Relaxed structures: amorphous SiO2/HfO2 with an oxide layer of 75% P and 25% B

Each slab has the added oxide between SiO2 below and HfO2 above. Learned potentials melted, quenched and relaxed it. DFT then relaxed only its middle, for up to 12 steps.

A slab (B2Hf24O114P6Si24), relaxed in r2SCAN:
170
Lattice="10.5 0 0 0 10.5 0 0 0 30" pbc="T T F"
O 10.183 8.895 5.194
O 0.717 1.18 5.417
O 10.373 3.712 5.543
O 9.416 6.224 5.465
O 7.665 4.291 5.814
O 4.187 0.811 5.912
Si 0.645 10.102 5.889
O 5.076 3.48 5.957
Si 9.2 7.764 5.96
O 7.568 8.087 6.013
O 2.205 9.547 6.045
O 2.51 2.918 6.094
Si 9.216 4.729 6.119
Si 0.905 2.618 6.22
O 4.89 8.663 6.367
Si 3.995 2.358 6.486
O 5.842 6.102 6.524
Si 6.223 4.49 6.562
Si 3.746 9.859 6.585
Si 6.169 7.696 6.822
O 10.27 10.38 7.222
O 9.73 7.758 7.495
O 9.373 4.705 7.749
O 0.59 2.769 7.84
O 4.166 2.169 8.106
O 6.368 3.982 8.09
Si 9.988 9.17 8.236
O 3.679 10.112 8.205
O 6.127 0.39 8.387
O 6.428 7.874 8.446
Si 10.389 3.931 8.761
Si 4.596 0.791 8.868
O 0.977 9.071 8.856
O 8.571 9.499 8.913
O 3.097 7.457 9.339
O 0.996 4.925 9.401
Si 7.362 10.466 9.404
Si 6.118 4.308 9.616
O 4.719 5.116 9.559
O 9.374 3.377 9.932
Si 1.839 8.291 10.017
O 8.23 1.122 10.067
Si 6.506 8.045 10.079
Si 4.052 6.444 10.214
O 6.484 2.891 10.329
O 4.092 0.916 10.391
O 7.238 5.173 10.385
O 6.48 9.608 10.454
Si 8.106 2.618 10.609
Si 1.5 5.496 10.848
O 0.991 7.097 10.804
O 5.24 7.342 10.805
O 7.838 7.503 10.814
O 2.373 9.458 11.055
O 3.052 5.783 11.28
Si 3.034 0.374 11.503
Si 7.786 6.081 11.592
O 1.387 4.093 11.704
O 1.865 1.51 11.841
O 9.357 5.72 11.949
O 8.251 2.655 12.236
Si 2.007 2.938 12.632
O 7.454 0.193 12.824
O 3.93 0.316 12.867
O 7 5.909 12.994
B 9.699 6.093 13.213
Si 7.425 1.749 13.287
O 3.493 2.868 13.288
O 5.893 2.168 13.44
O 7.178 8.137 13.538
O 0.497 5.678 13.623
Si 4.419 1.611 13.737
O 1.19 3.279 14.038
B 7.491 6.818 14.024
Si 7.414 9.591 14.002
O 8.96 6.711 14.113
P 0.531 4.532 14.656
O 8.111 1.755 14.775
O 8.852 9.882 14.802
O 6.169 10.008 14.983
O 9.674 4.046 15.141
O 4.313 1.061 15.305
O 6.918 6.636 15.424
P 8.931 0.709 15.621
O 10.3 1.298 15.81
O 1.235 5.02 15.926
O 3.95 9.158 15.885
P 5 10.294 15.945
O 0.977 8.291 16.574
O 5.999 2.822 16.684
O 8.983 6.443 16.782
P 7.551 6.979 16.796
Hf 10.242 3.164 16.944
O 8.291 0.477 16.954
O 1.843 2.461 17.012
O 7.581 8.495 17.057
Hf 0.429 6.541 17.319
Hf 2.677 8.716 17.403
O 5.474 10.425 17.358
O 8.384 3.086 17.521
P 6.858 2.908 17.856
O 6.755 6.376 17.979
O 2.041 0.059 18.119
P 1.737 1.575 18.208
O 2.3 6.902 18.204
O 0.049 4.603 18.299
Hf 7.425 9.939 18.516
O 0.233 1.731 18.629
O 6.867 1.578 18.837
O 6.51 3.923 18.976
O 10.11 6.974 19.129
O 2.739 1.911 19.349
O 3.593 8.771 19.306
O 9.158 9.648 19.583
O 6.59 8.59 19.712
O 2.846 5.005 19.81
Hf 6.504 6.725 20.003
Hf 10.021 5.016 20.207
Hf 2.808 6.935 20.232
Hf 2.874 10.341 20.371
O 8.626 3.507 20.508
Hf 9.925 1.856 20.603
Hf 6.681 2.638 20.626
Hf 10.081 8.238 20.625
O 1.467 8.709 20.615
Hf 2.957 3.413 20.801
O 0.74 3.474 20.762
O 8.287 6.242 20.913
O 4.719 6.484 20.881
O 4.875 3.419 20.993
O 4.5 0.603 21.06
O 1.104 0.758 21.075
O 8.095 1.072 21.085
O 0.965 6.217 21.097
O 2.893 2.172 22.661
O 6.392 2.17 22.661
O 9.898 2.174 22.663
O 2.891 7.422 22.659
O 6.396 7.419 22.657
O 9.903 7.424 22.66
O 2.889 4.894 22.858
O 6.391 4.892 22.854
O 9.893 4.895 22.854
O 2.894 10.145 22.86
O 6.393 10.142 22.855
O 9.895 10.145 22.859
Hf 1.144 0.76 23.147
Hf 4.642 0.758 23.146
Hf 8.142 0.757 23.146
Hf 1.142 6.012 23.143
Hf 4.64 6.007 23.14
Hf 8.141 6.007 23.142
Hf 2.889 3.422 24.246
Hf 6.389 3.421 24.246
Hf 9.892 3.424 24.246
Hf 2.893 8.671 24.246
Hf 6.393 8.668 24.244
Hf 9.896 8.673 24.248
O 1.142 2.13 24.619
O 4.641 2.125 24.619
O 8.138 2.126 24.617
O 1.143 7.378 24.62
O 4.644 7.373 24.613
O 8.143 7.375 24.613
O 1.138 4.572 24.673
O 4.641 4.566 24.667
O 8.141 4.568 24.669
O 1.145 9.82 24.676
O 4.644 9.815 24.671
O 8.141 9.817 24.672

A slab (B2Hf24O114P6Si24), relaxed in r2SCAN:
170
Lattice="10.5 0 0 0 10.5 0 0 0 30" pbc="T T F"
O 1.71 0.561 5.25
O 2.025 3.406 5.378
O 2.77 6.049 5.64
O 9.518 6.581 5.63
O 8.828 3.955 5.689
O 10.242 9.147 5.724
O 4.935 7.755 5.753
O 2.35 8.626 5.758
Si 1.447 2 5.971
O 10.325 1.927 6.094
Si 1.227 9.735 6.094
O 7.623 1.511 6.199
Si 3.375 7.465 6.209
O 7.717 8.217 6.305
Si 2.111 4.739 6.354
Si 9.323 7.994 6.412
Si 8.882 2.516 6.466
Si 9.522 5.212 6.473
Si 6.15 8.318 6.725
O 5.924 9.937 6.817
O 0.576 4.932 6.852
Si 6.875 0.625 7.365
O 2.175 1.933 7.429
O 3.033 4.495 7.65
O 1.116 10.161 7.683
O 8.635 5.38 7.84
O 3.365 7.484 7.834
O 9.944 7.774 7.919
O 8.842 2.826 8.064
O 5.944 7.46 8.105
O 8.086 10.448 8.21
O 5.98 1.523 8.357
Si 1.67 0.915 8.581
Si 8.258 4.146 8.816
Si 4.543 7.228 8.923
O 6.67 3.954 9.039
Si 3.396 4.404 9.214
O 2.814 0.25 9.49
Si 5.821 2.655 9.503
O 4.29 3.099 9.515
Si 10.153 7.984 9.507
O 0.772 1.829 9.595
O 4.234 5.76 9.558
Si 8.284 10.281 9.785
O 1.199 7.809 10.047
O 9.649 9.456 9.97
O 2.099 4.11 10.155
O 8.957 4.295 10.238
O 4.597 8.25 10.177
O 6.884 9.61 10.305
O 8.551 1.189 10.515
O 9.24 7.021 10.455
Si 1.389 2.778 10.796
O 6.245 2.171 10.992
Si 2.958 0.313 11.106
Si 5.469 9.291 11.057
O 4.533 0.079 11.344
O 2.405 1.767 11.595
Si 1.601 8.074 11.619
Si 7.605 1.683 11.739
O 0.274 3.357 11.813
Si 9.305 4.057 11.787
O 2.112 9.595 11.791
Si 9.352 7.071 12.089
O 2.753 7.069 12.229
O 8.284 2.972 12.441
O 9.245 5.504 12.549
O 0.29 7.717 12.488
O 5.88 8.75 12.531
O 7.492 0.357 12.674
O 8.323 8.128 12.752
Si 7.278 9.301 13.157
B 3.009 6.463 13.399
O 4.25 5.841 13.511
O 6.364 4.62 14.046
O 2.094 6.391 14.431
P 5.198 5.267 14.614
O 1.435 3.489 14.672
O 9.769 2.181 14.788
B 0.406 2.853 14.76
O 7.329 9.438 14.772
O 5.237 0.358 15.1
O 7.464 1.449 15.355
P 6.566 0.06 15.616
P 1.895 6.649 15.947
P 8.795 1.891 16.035
O 4.798 5.521 15.993
O 0.46 7.28 16.031
O 2.9 7.84 16.171
O 9.376 0.713 16.74
O 8.671 3.178 16.792
O 2.024 5.486 16.844
O 9.014 6.022 17.007
O 6.837 10.145 17.048
O 2.023 10.091 17.094
P 9.91 7.204 17.283
O 9.266 8.548 17.331
P 3.048 9.006 17.281
O 4.515 9.296 17.347
Hf 8.49 4.527 18.418
O 0.281 6.857 18.519
O 6.727 3.562 18.62
O 2.605 8.404 18.634
Hf 8.851 10.341 18.57
O 3.606 3.597 18.77
O 0.057 4.09 18.779
O 7.216 1.076 18.895
O 0.127 1.173 18.915
Hf 1.954 4.847 19.014
O 7.03 6.027 18.956
O 3.654 6.109 18.98
Hf 5.582 10.259 18.959
O 3.609 0.647 19.116
Hf 5.261 4.834 19.278
O 7.448 9.109 19.433
Hf 1.638 10.302 19.363
O 10.262 9.317 19.622
O 5.123 8.668 20.109
O 8.681 3.665 20.305
Hf 3.587 2.264 20.378
Hf 7.08 2.347 20.421
Hf 10.476 2.541 20.366
Hf 6.995 7.438 20.376
Hf 3.508 7.541 20.404
O 1.845 3.5 20.529
Hf 0.206 7.613 20.494
O 1.734 6.194 20.723
O 5.436 0.956 20.805
O 5.28 3.513 20.756
O 8.877 6.724 20.829
O 1.8 1.071 20.915
O 8.839 1.143 20.894
O 5.306 6.246 20.91
O 1.911 8.819 20.854
O 0.067 2.208 22.532
O 3.573 2.204 22.538
O 7.074 2.211 22.544
O 0.072 7.454 22.529
O 3.582 7.453 22.534
O 7.089 7.459 22.537
O 0.077 4.926 22.73
O 3.578 4.925 22.734
O 7.077 4.932 22.74
O 0.075 10.18 22.722
O 3.58 10.177 22.725
O 7.079 10.181 22.733
Hf 1.826 0.793 23.011
Hf 5.329 0.796 23.024
Hf 8.826 0.8 23.017
Hf 1.827 6.039 23.015
Hf 5.329 6.044 23.023
Hf 8.831 6.047 23.019
Hf 0.074 3.455 24.122
Hf 3.574 3.454 24.126
Hf 7.075 3.461 24.13
Hf 0.078 8.708 24.112
Hf 3.58 8.707 24.116
Hf 7.083 8.709 24.122
O 1.819 2.159 24.487
O 5.321 2.162 24.5
O 8.827 2.166 24.495
O 1.825 4.602 24.549
O 1.828 7.411 24.482
O 5.333 7.412 24.492
O 8.838 7.415 24.494
O 1.829 9.853 24.537
O 5.328 9.853 24.546
O 8.831 9.859 24.544
O 5.322 4.605 24.554
O 8.828 4.609 24.551

A slab (B2Hf24O114P6Si24), relaxed in r2SCAN:
170
Lattice="10.5 0 0 0 10.5 0 0 0 30" pbc="T T F"
O 8.546 9.016 5.156
O 9.991 1.163 5.353
O 8.214 6.169 5.386
O 1.482 3.083 5.782
O 9.409 3.753 5.799
Si 7.879 7.685 5.92
Si 9.007 10.452 5.908
O 6.736 4.058 5.982
O 7.59 0.715 6.125
Si 10.462 2.546 6.142
O 2.165 5.665 6.065
O 6.249 7.796 6.075
Si 8.198 4.75 6.229
O 4.088 3.887 6.402
O 3.49 7.952 6.369
Si 2.477 4.132 6.55
O 5.176 10.099 6.591
Si 4.969 8.501 6.813
Si 5.566 3.624 7.03
Si 2.273 7.023 6.963
O 0.841 7.789 7.012
Si 6.334 0.602 7.143
O 9.816 9.944 7.233
O 5.664 2.043 7.343
O 8.616 7.689 7.357
O 10.492 2.224 7.725
Si 10.016 8.405 7.734
O 8.33 4.993 7.846
O 2.137 4.033 8.135
O 5.89 4.426 8.429
O 4.992 8.235 8.402
O 6.987 0.029 8.508
O 2.608 6.528 8.488
Si 7.31 4.896 9.11
Si 0.042 1.692 9.24
Si 2.324 5.152 9.297
O 10.079 8.275 9.322
O 0.972 0.388 9.453
O 8.995 1.453 9.629
O 2.587 8.988 9.62
Si 4.149 8.532 9.73
Si 7.679 0.548 9.873
O 7.185 6.28 9.961
O 7.908 3.856 10.217
O 3.564 4.7 10.227
O 0.753 2.692 10.278
O 1.016 5.225 10.287
O 6.512 1.425 10.57
O 4.89 9.713 10.577
Si 1.672 9.952 10.574
O 4.19 7.223 10.656
O 8.278 9.779 10.691
Si 9.534 8.745 10.771
Si 0.794 3.933 11.291
O 0.428 9.295 11.434
Si 7.545 6.642 11.525
O 8.922 7.497 11.597
O 2.705 0.09 11.681
Si 8.249 3.863 11.822
Si 3.675 4.399 11.816
O 4.826 3.246 11.93
Si 5.942 2.055 11.95
Si 4.236 10.094 12.028
O 9.869 3.843 12.079
O 2.146 3.915 12.242
Si 4.687 7.224 12.192
O 6.297 7.381 12.214
O 7.759 5.291 12.382
O 7.34 2.706 12.564
O 5.162 0.786 12.665
O 4.141 5.742 12.668
O 4.177 8.656 12.857
O 9.388 10.225 14.043
O 1.05 6.83 14.799
O 1.707 9.627 14.907
O 7.041 0.084 14.996
O 6.593 6.548 15.115
O 9.006 7.284 15.068
P 8.648 0.334 15.229
Hf 0.021 8.76 15.224
O 4.506 0.051 15.511
O 8.761 1.839 15.455
O 0.424 4.351 15.486
P 1.023 5.717 15.812
P 7.99 6.425 15.788
O 8.371 4.936 15.872
O 3.915 7.804 16.006
P 5.899 0.128 16.09
O 2.573 5.32 16.11
Hf 2.988 9.402 16.415
O 9.129 9.951 16.382
Hf 9.452 3.434 16.66
O 6.049 1.442 16.848
Hf 5.606 7.177 16.778
O 6.131 9.369 16.975
O 0.45 6.238 17.115
O 4.784 5.323 17.187
O 7.691 6.938 17.218
O 0.975 8.877 17.183
O 0.08 1.736 17.306
P 3.304 5.285 17.483
O 8.045 3.233 18.202
O 2.916 4.005 18.236
O 10.312 4.182 18.442
O 2.835 6.475 18.367
B 0.334 8.842 18.381
O 3.69 9.408 18.378
O 2 0.847 18.586
P 0.529 1.129 18.592
O 7.633 0.249 18.668
Hf 6.575 1.977 18.735
O 5.488 7.451 18.808
O 10.384 10.144 18.89
Hf 0.648 5.911 19.195
O 0.033 7.834 19.172
Hf 6.097 9.335 19.211
O 5.178 0.736 19.525
O 5.451 3.493 19.634
O 10.323 1.795 19.821
Hf 3.344 0.023 20.098
Hf 8.998 3.788 20.056
Hf 3.44 3.763 20.236
B 5.933 4.711 20.173
Hf 3.843 7.375 20.179
Hf 8.795 0.156 20.253
O 7.236 4.944 20.425
O 4.845 5.485 20.506
O 7.752 1.941 20.594
O 2.216 5.385 20.58
O 9.938 5.388 20.6
O 2.323 8.81 20.632
O 7.585 9.116 20.603
O 2.678 1.988 20.674
O 4.846 8.999 20.729
O 3.532 0.168 22.302
O 8.784 0.17 22.311
O 3.531 3.672 22.304
O 8.781 3.673 22.311
O 3.533 7.17 22.303
O 8.784 7.169 22.31
O 1.005 0.175 22.502
O 6.257 0.177 22.502
O 1.003 3.674 22.499
O 6.256 3.676 22.502
O 1.006 7.174 22.501
O 6.257 7.176 22.504
Hf 2.119 1.926 22.787
Hf 7.371 1.926 22.794
Hf 2.12 5.424 22.787
Hf 7.371 5.425 22.796
Hf 2.121 8.924 22.788
Hf 7.372 8.926 22.795
Hf 4.784 0.174 23.888
Hf 10.036 0.174 23.894
Hf 4.784 3.674 23.888
Hf 10.036 3.674 23.893
Hf 4.784 7.174 23.889
Hf 10.036 7.174 23.893
O 0.682 1.925 24.315
O 3.489 1.923 24.258
O 5.93 1.925 24.316
O 8.741 1.926 24.267
O 0.684 5.423 24.314
O 3.491 5.426 24.259
O 5.931 5.424 24.316
O 8.742 5.426 24.269
O 0.683 8.925 24.314
O 3.491 8.922 24.26
O 5.931 8.927 24.315
O 8.742 8.922 24.268

A slab (B2Hf24O114P6Si24), relaxed in r2SCAN:
170
Lattice="10.5 0 0 0 10.5 0 0 0 30" pbc="T T F"
O 1.194 2.421 5.186
O 9.444 0.815 5.546
O 3.773 2.955 5.611
O 1.853 4.984 5.569
O 1.628 7.661 5.664
O 5.391 8.342 5.82
O 7.312 9.922 5.845
Si 2.246 3.444 5.904
O 3.962 6.274 5.89
O 5.031 0.62 5.96
Si 0.433 1.247 6.008
O 1.341 10.381 5.965
O 9.752 8.802 6.135
Si 2.404 6.354 6.259
O 6.418 5.698 6.391
Si 0.856 8.887 6.402
Si 5.823 9.786 6.434
Si 8.786 10.09 6.397
Si 4.861 2.137 6.518
O 6.269 3.005 6.53
Si 5.295 6.881 6.534
Si 6.443 4.4 7.383
O 0.125 1.775 7.511
O 2.088 3.343 7.503
O 2.34 6.485 7.888
O 1.108 8.76 8
O 8.699 10.322 8.013
O 4.353 1.982 8.07
O 5.27 7.155 8.136
O 5.719 9.681 8.062
O 5.158 4.375 8.379
O 7.704 4.504 8.414
Si 0.986 2.712 8.491
Si 1.553 7.498 8.902
Si 5.941 8.342 8.991
O 0.121 3.906 9.139
Si 4.564 3.105 9.198
O 7.537 8.318 9.293
O 0.322 6.604 9.449
Si 8.29 9.765 9.45
O 1.477 1.749 9.679
O 3.253 3.717 9.88
O 7.245 0.335 10.074
Si 7.815 4.419 10.062
Si 0.144 5.17 10.165
O 2.324 8.095 10.186
O 5.447 2.36 10.352
O 5.157 8.423 10.386
O 9.552 9.592 10.429
O 7.963 2.856 10.491
O 9.102 5.177 10.683
Si 6.866 1.715 10.807
O 6.456 5.016 10.767
Si 1.64 1.375 11.236
O 1.396 4.955 11.213
O 2.603 0.075 11.252
Si 2.745 4.048 11.374
Si 2.293 9.003 11.537
O 0.205 0.975 11.899
Si 10.05 9.974 11.927
O 2.302 2.628 12.044
Si 5.096 8.271 11.992
O 4.044 4.707 12.108
Si 5.597 5.237 12.131
O 0.814 8.981 12.245
O 6.87 1.333 12.383
O 3.548 8.501 12.442
O 5.546 6.801 12.468
O 6.152 9.292 12.64
O 8.747 9.981 12.912
Si 7.18 10.419 13.147
O 6.398 4.497 13.331
O 10.185 6.488 13.261
O 8.706 4.561 14.037
B 7.425 4.05 14.071
P 9.739 5.698 14.393
O 6.822 0.175 14.708
O 7.213 3.005 14.92
O 0.297 5.083 15.332
O 8.795 6.661 15.396
Hf 6.793 1.558 16.046
O 8.756 0.881 16.533
O 4.852 1.99 16.635
O 7.805 4.851 16.81
P 8.537 6.236 16.877
O 9.652 3.355 17.062
B 8.373 3.634 17.197
O 2.629 3.213 17.256
Hf 0.796 4.499 17.279
O 2.853 0.729 17.412
P 3.614 2.072 17.555
O 9.825 6.115 17.637
O 7.49 7.089 17.569
O 2.666 8.611 17.632
O 1.919 6.175 17.678
P 9.215 0.276 17.835
O 7.395 2.819 17.782
O 0.132 10.162 17.867
O 8.161 9.701 18.192
P 2.345 7.366 18.476
Hf 1.971 10.129 18.794
O 9.229 1.269 19.035
O 4.135 2.075 19.026
O 0.294 4.245 19.217
O 3.586 7.017 19.29
O 5.666 4.724 19.446
O 1.233 8.028 19.44
Hf 6.84 6.443 19.452
O 5.827 8.228 19.492
O 1.457 1.635 19.663
O 6.474 1.043 19.756
Hf 7.046 3.103 19.817
O 8.147 4.939 19.888
O 2.622 4.112 20.034
Hf 7.214 9.612 19.96
O 8.338 7.701 20.236
O 3.469 9.934 20.261
P 2.07 2.783 20.505
Hf 9.866 4.604 20.825
Hf 4.72 1.057 20.855
Hf 9.939 1.139 20.93
Hf 10.135 8.212 20.938
Hf 4.317 4.879 21.039
Hf 4.357 8.069 20.974
O 8.685 2.784 21.067
O 8.763 10.028 21.149
O 0.735 9.971 21.289
O 0.78 2.989 21.447
O 5.722 2.954 21.395
O 0.221 6.373 21.431
O 5.851 6.444 21.366
O 3.142 2.278 21.457
O 5.75 9.821 21.506
O 3.329 6.448 21.64
O 4.693 1.145 23.099
O 9.943 1.147 23.097
O 4.692 4.648 23.098
O 9.942 4.649 23.096
O 4.692 8.146 23.096
O 9.942 8.149 23.096
O 1.971 1.139 23.293
O 7.22 1.141 23.294
O 1.97 4.638 23.293
O 7.221 4.639 23.295
O 1.97 8.14 23.293
O 7.22 8.14 23.292
Hf 0.858 2.889 23.581
Hf 6.108 2.891 23.582
Hf 0.858 6.39 23.579
Hf 6.108 6.39 23.581
Hf 0.857 9.89 23.582
Hf 6.107 9.889 23.581
Hf 3.443 1.139 24.683
Hf 8.694 1.14 24.683
Hf 3.443 4.639 24.682
Hf 8.694 4.64 24.681
Hf 3.444 8.138 24.681
Hf 8.694 8.139 24.682
O 2.297 2.888 25.108
O 4.738 2.894 25.054
O 7.548 2.889 25.11
O 9.989 2.895 25.051
O 2.298 6.388 25.105
O 4.739 6.394 25.054
O 7.549 6.389 25.107
O 9.989 6.395 25.052
O 2.298 9.889 25.107
O 4.739 9.891 25.053
O 7.548 9.89 25.106
O 9.989 9.895 25.055

A slab (B2Hf24O114P6Si24), relaxed in r2SCAN:
170
Lattice="10.5 0 0 0 10.5 0 0 0 30" pbc="T T F"
O 4.05 3.231 5.288
O 6.595 4.036 5.361
O 1.349 4.02 5.541
O 7.47 6.649 5.551
O 6.12 1.372 5.698
O 5.039 7.69 5.706
O 3.249 5.728 5.771
Si 5.555 2.891 5.873
O 6.96 9.418 5.908
Si 2.902 4.169 6.021
O 9.084 4.483 5.96
Si 7.578 5.099 6.125
Si 6.583 7.89 6.188
O 8.576 0.774 6.38
Si 0.034 3.964 6.525
Si 3.808 7.034 6.535
Si 7.029 0.372 6.634
O 2.605 8.134 6.645
O 0.008 2.388 6.913
O 0.534 10.145 6.877
Si 9.966 0.881 7.19
O 5.448 2.96 7.479
Si 1.488 8.949 7.531
O 2.979 3.756 7.612
O 0.316 5.029 7.717
O 6.995 5.216 7.66
O 6.71 7.757 7.812
O 4.504 6.445 7.909
O 0.514 7.755 8.087
O 6.599 0.377 8.258
Si 4.164 3.02 8.436
Si 6.077 6.374 8.379
O 2.411 9.719 8.616
O 9.461 0.794 8.719
Si 0.559 6.25 8.728
O 3.743 1.508 8.845
Si 2.627 0.567 9.469
O 1.289 1.486 9.456
O 9.557 6.327 9.542
Si 6.861 1.101 9.733
O 7.373 2.682 9.809
O 4.408 3.695 9.844
O 1.732 5.88 9.779
O 6.67 6.255 9.881
Si 10.476 0.729 10.013
Si 8.24 6.252 10.502
O 5.492 1.301 10.638
O 0.452 9.796 10.626
O 2.574 8.068 10.729
O 7.804 0.281 10.821
O 2.887 0.086 10.992
Si 4.767 2.672 11.049
O 9.829 1.61 11.208
O 8.326 4.758 11.199
Si 2.385 6.521 11.153
Si 7.441 3.471 11.264
Si 1.878 9.367 11.412
O 3.844 5.824 11.463
O 8.184 7.369 11.634
O 5.824 3.789 11.752
P 8.611 1.008 12.021
O 3.552 2.511 12.066
O 7.817 2.323 12.35
O 1.428 6.491 12.445
Si 4.885 5.202 12.527
O 6.091 6.019 13.035
O 1.702 9.054 12.963
O 8.946 0.22 13.177
Si 8.386 7.577 13.254
O 9.916 8.016 13.335
Si 0.96 7.674 13.547
P 3.566 2.861 13.637
O 4.005 4.369 13.612
O 7.36 8.713 13.8
O 4.915 2.126 14.053
O 8.142 6.307 14.188
O 2.317 2.533 14.272
B 6.911 5.594 14.31
O 7.164 4.206 14.431
O 6.223 0.237 14.873
O 1.272 7.284 15.022
Si 6.994 9.322 15.232
P 5.265 1.331 15.425
O 5.99 6.014 15.393
O 3.96 0.786 15.868
O 10.023 3.756 15.87
Hf 8.038 3.399 16.017
O 3.813 7.166 16.022
O 5.962 8.419 16.073
O 8.327 9.607 16.152
O 6.048 2.257 16.325
P 5.279 7.003 16.313
O 8.641 1.52 16.661
O 1.537 4.936 16.847
O 1.337 2.33 16.851
P 0.636 3.699 16.934
Hf 1.849 7.499 16.943
O 1.974 9.428 16.892
P 8.422 0.169 17.33
Hf 2.474 0.731 17.42
O 7.783 4.444 17.55
O 5.559 6.576 17.732
O 7.076 0.114 18.036
O 0.356 6.988 18.342
O 9.553 10.336 18.29
O 4.23 0.765 18.431
O 0.014 3.819 18.375
O 2.939 6.887 18.598
O 5.597 3.657 18.789
Hf 6.262 1.825 18.948
O 2.816 3.759 18.861
Hf 6.744 5.431 19.002
O 7.774 7.339 19.028
Hf 1.623 5.327 19.089
O 1.72 0.328 19.251
O 7.925 2.365 19.902
B 7.1 8.261 19.861
O 5.747 8.363 19.921
Hf 9.627 7.184 20.142
Hf 10.418 0.108 20.176
Hf 3.612 0.375 20.324
Hf 9.505 3.596 20.278
Hf 4.115 3.709 20.283
Hf 4.08 7.236 20.262
O 5.286 5.553 20.368
O 0.133 5.402 20.469
O 5.271 1.718 20.573
O 8.086 5.263 20.553
O 0.205 8.732 20.609
O 0.009 2.001 20.69
O 7.993 8.883 20.696
O 2.822 5.484 20.772
O 3.075 8.942 20.751
O 2.795 2.062 20.86
O 3.994 0.187 22.389
O 9.242 0.188 22.382
O 3.991 3.683 22.39
O 9.241 3.685 22.384
O 3.989 7.182 22.383
O 9.238 7.183 22.378
O 1.464 0.187 22.583
O 6.711 0.183 22.579
O 1.461 3.684 22.584
O 6.71 3.682 22.582
O 1.457 7.185 22.572
O 6.709 7.184 22.572
Hf 2.578 1.936 22.874
Hf 7.826 1.933 22.867
Hf 2.575 5.436 22.867
Hf 7.825 5.434 22.861
Hf 2.575 8.934 22.865
Hf 7.825 8.933 22.859
Hf 5.239 0.181 23.974
Hf 10.488 0.183 23.97
Hf 5.239 3.682 23.975
Hf 10.486 3.684 23.972
Hf 5.238 7.181 23.967
Hf 10.486 7.184 23.964
O 9.189 1.936 24.344
O 3.939 5.437 24.345
O 9.188 5.439 24.34
O 3.941 8.932 24.339
O 9.19 8.935 24.335
O 1.131 1.935 24.397
O 3.94 1.937 24.353
O 6.383 1.931 24.393
O 1.13 5.437 24.391
O 6.383 5.435 24.389
O 1.132 8.931 24.389
O 6.384 8.929 24.389
